Relaxed structures from a DFT study of one He atom on free-standing monolayer 1T-HfS2 with one S vacancy in the upper face

They can include metastable forms, forms that only their symmetry keeps from distorting, and reference structures, such as a clean host or a free molecule. Many lattices were held, and may come from another functional. Learned potentials proposed many of the starting structures, and made any amorphous part.

A sheet (16 Hf and 31 S atoms), relaxed in r2SCAN+rVV10:
47
Lattice="14.5207 0 0 -7.2604 12.5753 0 0 0 17" pbc="T T F"
S 3.783 2.184 6.949
S 10.738 2.184 6.949
S 7.26 8.207 6.949
S 0 2.025 7.143
S 7.26 2.117 7.131
S -1.822 5.245 7.118
S 1.823 5.245 7.118
S 5.463 5.229 7.131
S 9.057 5.229 7.131
S -3.629 8.375 7.118
S 0 8.383 7.097
S 3.629 8.374 7.118
S -1.807 11.531 7.118
S 1.806 11.531 7.118
S -5.507 11.563 7.143
S 5.506 11.562 7.143
Hf 2.092 1.208 8.264
Hf 12.429 1.208 8.265
Hf 7.26 10.16 8.265
Hf 0 4.199 8.529
Hf -1.811 7.338 8.534
Hf 1.811 7.338 8.534
Hf -3.624 10.476 8.53
Hf 0 10.475 8.534
Hf 3.624 10.476 8.53
Hf 5.519 1.043 8.574
Hf 9.002 1.043 8.574
Hf 7.26 4.192 8.61
Hf 3.663 4.258 8.574
Hf 10.858 4.258 8.574
Hf 5.404 7.274 8.574
Hf 9.116 7.274 8.574
S 3.564 0.043 9.894
S 10.957 0.042 9.894
S 1.819 3.066 9.894
S 12.702 3.066 9.894
S 5.515 9.467 9.894
S 9.006 9.468 9.894
S 5.439 3.14 10
S 9.082 3.14 9.999
S 0 6.268 9.968
S 7.26 6.295 10
S -1.832 9.442 9.969
S 1.832 9.441 9.968
S -3.62 6.293 10.051
S 3.62 6.293 10.051
S 0 12.564 10.051

A sheet (1 He, 16 Hf and 31 S atoms), relaxed in r2SCAN+rVV10:
48
Lattice="14.5207 0 0 -7.2604 12.5753 0 0 0 17" pbc="T T F"
S 3.79 2.179 6.311
S 10.744 2.181 6.317
S 7.27 8.205 6.311
S 0.005 2.022 6.513
S 7.268 2.112 6.498
S -1.816 5.244 6.49
S 1.826 5.243 6.485
S 5.472 5.225 6.493
S 9.065 5.225 6.498
S -3.62 8.372 6.488
S 0.005 8.381 6.469
S 3.634 8.373 6.485
S -1.799 11.525 6.488
S 1.812 11.527 6.49
S -5.5 11.56 6.512
S 5.512 11.56 6.513
Hf 2.099 1.206 7.63
Hf 12.434 1.205 7.635
Hf 7.267 10.155 7.63
Hf 5.526 1.039 7.941
Hf 9.007 1.039 7.944
Hf 0.006 4.196 7.898
Hf 3.67 4.256 7.936
Hf 10.864 4.255 7.944
Hf -1.804 7.335 7.908
Hf 1.817 7.335 7.903
Hf 5.411 7.27 7.936
Hf 9.124 7.27 7.941
Hf -3.618 10.473 7.898
Hf 0.006 10.471 7.908
Hf 3.63 10.472 7.899
Hf 7.267 4.188 7.976
S 3.57 0.042 9.261
S 10.962 0.04 9.264
S 1.829 3.064 9.26
S 12.707 3.063 9.264
S 0.008 6.263 9.34
S -1.829 9.44 9.341
S 1.841 9.437 9.34
S 5.522 9.461 9.26
S 9.01 9.463 9.261
S 5.445 3.138 9.363
S 9.086 3.138 9.368
S -3.617 6.29 9.422
S 3.63 6.288 9.415
S 7.266 6.291 9.363
S 0.005 12.563 9.422
He -7.24 12.552 10.689

A sheet (1 He, 16 Hf and 31 S atoms), relaxed in r2SCAN+rVV10:
48
Lattice="14.5207 0 0 -7.2604 12.5753 0 0 0 17" pbc="T T F"
S 3.784 2.184 6.288
S 10.738 2.184 6.288
S 7.261 8.206 6.286
S 0 8.383 6.438
S 0 2.025 6.485
S 7.26 2.116 6.471
S -1.822 5.245 6.459
S 1.823 5.245 6.459
S 5.464 5.228 6.47
S 9.058 5.229 6.47
S -3.628 8.374 6.458
S 3.629 8.374 6.458
S -1.806 11.531 6.459
S 1.807 11.531 6.459
S -5.506 11.563 6.484
S 5.506 11.562 6.484
Hf 2.093 1.208 7.604
Hf 12.428 1.208 7.605
Hf 7.261 10.158 7.603
Hf 5.52 1.043 7.915
Hf 9.002 1.043 7.915
Hf 0.001 4.199 7.87
Hf 3.663 4.258 7.914
Hf 10.858 4.258 7.915
Hf -1.811 7.337 7.875
Hf 1.812 7.337 7.875
Hf 5.404 7.273 7.913
Hf 9.117 7.273 7.913
Hf -3.623 10.475 7.869
Hf 0 10.474 7.876
Hf 3.624 10.475 7.869
Hf 7.261 4.192 7.95
S 3.564 0.042 9.234
S 10.957 0.042 9.234
S 1.82 3.065 9.234
S 12.702 3.065 9.235
S 5.516 9.466 9.233
S 9.005 9.466 9.233
S 5.44 3.14 9.34
S 9.082 3.14 9.34
S 0 6.267 9.31
S 7.261 6.295 9.339
S -1.833 9.441 9.31
S 1.834 9.441 9.31
S -3.621 6.293 9.392
S 3.621 6.293 9.392
S 0 12.564 9.393
He -0.005 0.009 10.714

A sheet (1 He, 16 Hf and 31 S atoms), relaxed in r2SCAN+rVV10:
48
Lattice="14.5207 0 0 -7.2604 12.5753 0 0 0 17" pbc="T T F"
He -7.201 12.573 5.486
S 3.783 2.185 8.412
S 10.737 2.185 8.412
S 7.261 8.207 8.41
S 0 2.025 8.606
S 7.26 2.119 8.595
S -1.823 5.245 8.581
S 1.822 5.245 8.58
S 5.464 5.229 8.595
S 9.057 5.229 8.595
S -3.63 8.374 8.58
S -0.001 8.384 8.558
S 3.629 8.374 8.579
S -1.807 11.532 8.58
S 1.806 11.533 8.579
S -5.506 11.564 8.605
S 5.507 11.564 8.604
Hf 2.092 1.208 9.727
Hf 12.429 1.208 9.727
Hf 7.26 10.161 9.725
Hf 5.519 1.044 10.038
Hf 9.002 1.044 10.038
Hf 0 4.199 9.993
Hf 3.663 4.258 10.038
Hf 10.858 4.258 10.039
Hf -1.812 7.338 9.996
Hf 1.811 7.338 9.995
Hf 5.405 7.275 10.036
Hf 9.116 7.275 10.037
Hf -3.625 10.476 9.991
Hf 0 10.475 9.995
Hf 3.624 10.477 9.99
Hf 7.26 4.192 10.075
S 3.563 0.042 11.357
S 10.957 0.042 11.356
S 1.819 3.065 11.357
S 12.702 3.065 11.358
S 0 6.268 11.43
S -1.833 9.442 11.43
S 1.832 9.442 11.429
S 5.515 9.47 11.355
S 9.005 9.469 11.356
S 5.438 3.14 11.463
S 9.082 3.14 11.464
S -3.62 6.295 11.514
S 3.62 6.295 11.513
S 7.26 6.297 11.463
S 0 12.564 11.513
